Relaxed surfaces of Pt2Ga3 (P-3m1)

Miller indices refer to the conventional cell with roughly a = 4.2 Å, c = 5.2 Å. A slab's termination, or an adsorbate's site, needn't be the most stable one. Unless it was free, the lattice is the bulk crystal's, which may come from another functional.

A (01-11) slab (9 Ga and 6 Pt atoms), relaxed in RPBE:
15
Lattice="4.3339 0 0 -2.1669 6.5314 0 0 0 22.2714" pbc="T T F"
Ga 2.167 3.781 7.429
Pt 0 5.18 7.735
Ga 0 0.142 7.829
Pt 2.167 1.475 8.548
Ga 0 2.936 9.003
Ga 0 5.76 10.243
Pt 0 0.713 10.676
Ga 2.167 2.157 11.136
Pt 0 3.6 11.596
Ga 2.167 5.085 12.029
Ga 0 1.377 13.269
Pt 2.167 2.839 13.724
Ga 0 4.172 14.443
Pt 2.167 5.665 14.536
Ga 2.167 0.533 14.842

A (01-11) slab with CO added as an adsorbate (1 C, 18 Ga, 1 O and 12 Pt atoms), relaxed in RPBE with the first 18 atoms held:
32
Lattice="2.1669 6.5314 0 -8.6678 0 0 0 0 22.2714" pbc="T T F"
Ga -6.501 3.781 6.179
Ga -2.167 3.781 6.179
Pt -4.334 5.18 6.485
Pt 0 5.18 6.485
Ga -4.334 0.142 6.579
Ga 0 0.142 6.579
Pt -6.501 1.475 7.298
Pt -2.167 1.475 7.298
Ga -4.334 2.936 7.753
Ga 0 2.936 7.753
Ga -4.334 5.76 8.993
Ga 0 5.76 8.993
Pt -4.334 0.713 9.426
Pt 0 0.713 9.426
Ga -6.501 2.157 9.886
Ga -2.167 2.157 9.886
Pt -4.334 3.6 10.346
Pt 0 3.6 10.346
Ga -2.164 5.068 10.741
Ga -6.498 5.155 10.925
Ga 0.001 1.331 12.039
Ga -4.309 1.402 11.981
Pt -6.502 2.912 12.435
Pt -2.141 2.857 12.518
Ga -4.319 4.209 13.128
Ga 0.007 4.203 13.145
Pt -2.163 5.696 13.252
Ga -6.435 0.642 13.581
Ga -2.205 0.593 13.611
Pt -6.475 5.728 13.723
C -6.458 5.539 15.632
O -6.448 5.472 16.789

A (01-11) slab (18 Ga and 12 Pt atoms), relaxed in RPBE with the first 18 atoms held:
30
Lattice="2.1669 6.5314 0 -8.6678 0 0 0 0 22.2714" pbc="T T F"
Ga -6.501 3.781 6.179
Ga -2.167 3.781 6.179
Pt -4.334 5.18 6.485
Pt 0 5.18 6.485
Ga -4.334 0.142 6.579
Ga 0 0.142 6.579
Pt -6.501 1.475 7.298
Pt -2.167 1.475 7.298
Ga -4.334 2.936 7.753
Ga 0 2.936 7.753
Ga -4.334 5.76 8.993
Ga 0 5.76 8.993
Pt -4.334 0.713 9.426
Pt 0 0.713 9.426
Ga -6.501 2.157 9.886
Ga -2.167 2.157 9.886
Pt -4.334 3.6 10.346
Pt 0 3.6 10.346
Ga -6.497 5.091 10.788
Ga -2.165 5.087 10.777
Ga -4.301 1.385 12.018
Ga 0.032 1.385 12.026
Pt -6.468 2.852 12.475
Pt -2.135 2.85 12.479
Ga -4.298 4.17 13.184
Ga 0.035 4.179 13.176
Pt -6.462 5.679 13.291
Pt -2.131 5.676 13.283
Ga -6.46 0.554 13.608
Ga -2.132 0.557 13.62
